Relaxed structures: Cmc21 Ag5SbS4(010) on P63/mmc BaAgP(11-20)

1 cell of Ag5SbS4(010) on 1 of BaAgP(11-20), with [100] along [1-100]; the film is strained by +3.3% and −0.3% in the plane and −1.6% along its normal. The learned potential PET-MAD placed the film on the substrate, for up to three pairs of terminations. DFT then relaxed up to 6 Å on each side of the interface, with the rest of the substrate held and the rest of the film rigid, and the same atoms of each slab alone.

The interface (60 Ag, 20 Ba, 20 P, 32 S and 8 Sb atoms), relaxed in r2SCAN+rVV10:
140
Lattice="7.7661 0 0 0 8.8647 0 0 0 60.48" pbc="T T F"
Ba 3.886 0.001 7.443
Ba 3.882 4.432 7.444
P 6.258 2.217 7.479
P 1.51 6.65 7.482
Ag 0.922 2.215 7.739
Ag 6.843 6.64 7.739
P 2.619 2.22 9.646
P 5.149 6.652 9.645
Ag 5.209 2.216 9.758
Ba 7.764 4.43 9.758
Ag 2.56 6.647 9.761
Ba 0 8.863 9.752
Ba 3.883 0 11.968
Ag 1.294 2.216 11.968
P 6.472 2.216 11.968
Ba 3.883 4.432 11.968
P 1.294 6.649 11.968
Ag 6.472 6.649 11.968
Ba 0 0 14.21
P 2.589 2.216 14.21
Ag 5.177 2.216 14.21
Ba 0 4.432 14.21
Ag 2.589 6.649 14.21
P 5.177 6.649 14.21
Ba 3.883 0 16.452
Ag 1.294 2.216 16.452
P 6.472 2.216 16.452
Ba 3.883 4.432 16.452
P 1.294 6.649 16.452
Ag 6.472 6.649 16.452
Ba 0 0 18.694
P 2.589 2.216 18.694
Ag 5.177 2.216 18.694
Ba 0 4.432 18.694
Ag 2.589 6.649 18.694
P 5.177 6.649 18.694
Ba 3.883 0 20.935
Ag 1.294 2.216 20.935
P 6.472 2.216 20.935
Ba 3.883 4.432 20.935
P 1.294 6.649 20.935
Ag 6.472 6.649 20.935
Ag 2.615 6.697 23.132
P 2.586 2.188 23.174
Ag 5.19 2.17 23.17
Ba 0.001 4.459 23.194
P 5.192 6.689 23.189
Ba 7.752 8.861 23.194
Ba 3.908 4.395 25.226
P 1.252 6.793 25.287
Ag 1.23 2.259 25.359
P 6.488 2.252 25.462
Ag 6.541 6.561 25.529
Ba 3.946 8.822 25.511
Ag 2.532 6.438 27.295
P 2.528 2.523 27.506
Ag 5.193 2.241 27.579
P 5.059 6.271 27.606
Ba 0.263 0.164 27.895
Ba 7.735 4.371 28.474
Ag 3.838 4.389 28.781
S 5.274 8.038 28.752
Sb 3.375 0.947 29.486
S 1.457 6.73 29.476
Ag 5.4 2.61 30.466
Ag 7.2 7.372 30.882
S 7.329 1.015 31.016
Ag 2.925 5.918 31.253
Ag 1.532 2.153 31.576
S 6.811 4.806 31.605
S 3.398 3.604 31.889
S 3.638 8.204 32.099
Ag 5.325 6.498 32.703
Ag 5.577 0.807 32.837
Ag 0.536 5.969 33.139
Ag 7.295 3.261 33.602
Ag 2.364 0.358 33.821
Sb 3.424 3.99 34.318
S 1.581 2.404 34.863
S 5.192 2.402 34.86
S 1.308 6.832 35.271
S 5.466 6.833 35.271
Sb 7.271 8.324 36.007
Ag 3.387 7.837 36.328
Ag 0.924 4.699 36.579
Ag 5.851 4.701 36.581
Ag 1.908 1.904 37.379
Ag 4.861 1.902 37.372
S 3.386 4.614 37.717
S 7.268 3.012 37.876
S 7.268 7.444 38.317
S 3.384 0.182 38.473
Ag 1.911 6.332 38.819
Ag 4.864 6.333 38.821
Ag 0.924 0.268 39.615
Ag 5.851 0.274 39.611
Ag 3.388 3.412 39.865
Sb 7.269 3.888 40.185
S 1.309 2.402 40.921
S 5.464 2.404 40.924
S 1.583 6.833 41.332
S 5.191 6.832 41.332
Sb 3.388 8.324 42.068
Ag 7.27 7.837 42.389
Ag 1.968 4.701 42.642
Ag 4.807 4.699 42.64
Ag 0.978 1.902 43.433
Ag 5.791 1.904 43.44
S 7.269 4.614 43.778
S 3.385 3.012 43.938
S 3.385 7.444 44.378
S 7.267 0.182 44.534
Ag 0.981 6.333 44.882
Ag 5.793 6.332 44.88
Ag 1.968 0.274 45.672
Ag 4.807 0.268 45.676
Ag 7.271 3.412 45.926
Sb 3.386 3.888 46.246
S 1.581 2.404 46.985
S 5.192 2.402 46.982
S 1.308 6.832 47.393
S 5.466 6.833 47.393
Ag 3.389 8.046 48.201
Sb 7.27 8.314 48.156
Ag 0.93 4.666 48.667
Ag 5.842 4.659 48.656
Ag 1.923 1.969 49.528
Ag 4.838 1.963 49.517
S 3.383 4.659 49.939
S 7.265 3.033 50.003
S 3.378 0.098 50.522
Ag 1.923 6.593 50.556
Ag 4.865 6.572 50.56
S 7.265 7.46 50.554
Ag 0.918 0.378 51.697
Ag 5.852 0.377 51.692
Ag 3.38 3.181 51.923
Sb 7.26 3.74 52.421
S 1.322 2.335 53.118
S 5.438 2.331 53.109

The strained slab of Cmc21 Ag5SbS4(010) alone (40 Ag, 32 S and 8 Sb atoms), relaxed in r2SCAN+rVV10:
80
Lattice="7.7661 0 0 0 8.8647 0 0 0 38.4" pbc="T T F"
S 1.547 6.804 7.209
S 5.222 6.805 7.207
Sb 3.384 8.211 7.878
Ag 7.267 7.627 8.415
Ag 4.793 4.85 8.618
Ag 1.988 4.851 8.618
Ag 0.965 2.213 9.744
Ag 5.804 2.209 9.745
S 3.386 3.082 9.783
S 7.269 4.593 9.804
S 3.386 7.515 10.311
S 7.269 0.284 10.371
Ag 0.972 6.463 10.779
Ag 5.8 6.465 10.777
Ag 1.959 0.297 11.633
Ag 4.812 0.294 11.637
Ag 7.273 3.657 12.116
Sb 3.389 3.923 12.172
S 5.195 2.449 12.93
S 1.584 2.451 12.932
S 1.311 6.879 13.341
S 5.469 6.88 13.341
Sb 7.274 8.371 14.076
Ag 3.39 7.884 14.398
Ag 0.927 4.746 14.648
Ag 5.853 4.748 14.65
Ag 4.864 1.949 15.442
Ag 1.911 1.951 15.449
S 3.388 4.661 15.787
S 7.27 3.059 15.946
S 7.271 7.491 16.387
S 3.387 0.229 16.543
Ag 1.913 6.379 16.889
Ag 4.867 6.38 16.891
Ag 0.927 0.315 17.685
Ag 5.854 0.321 17.68
Ag 3.39 3.459 17.934
Sb 7.272 3.935 18.255
S 1.312 2.449 18.991
S 5.467 2.451 18.994
S 1.586 6.88 19.402
S 5.194 6.879 19.402
Sb 3.391 8.371 20.137
Ag 7.273 7.884 20.459
Ag 1.97 4.748 20.711
Ag 4.81 4.746 20.709
Ag 0.98 1.949 21.503
Ag 5.794 1.951 21.51
S 7.271 4.661 21.848
S 3.387 3.059 22.007
S 3.388 7.491 22.448
S 7.27 0.229 22.604
Ag 5.796 6.379 22.95
Ag 0.984 6.38 22.952
Ag 1.971 0.321 23.741
Ag 4.81 0.315 23.746
Ag 7.273 3.459 23.995
Sb 3.389 3.935 24.316
S 5.195 2.449 25.052
S 1.584 2.451 25.055
S 1.311 6.879 25.463
S 5.469 6.88 25.463
Sb 7.273 8.361 26.226
Ag 3.391 8.092 26.271
Ag 0.933 4.713 26.736
Ag 5.844 4.706 26.726
Ag 1.925 2.016 27.598
Ag 4.84 2.01 27.587
S 3.386 4.706 28.009
S 7.268 3.08 28.073
S 3.381 0.145 28.592
Ag 1.925 6.64 28.626
Ag 4.867 6.619 28.63
S 7.268 7.507 28.624
Ag 0.921 0.425 29.767
Ag 5.855 0.424 29.762
Ag 3.382 3.228 29.992
Sb 7.263 3.787 30.491
S 1.324 2.382 31.188
S 5.441 2.378 31.179
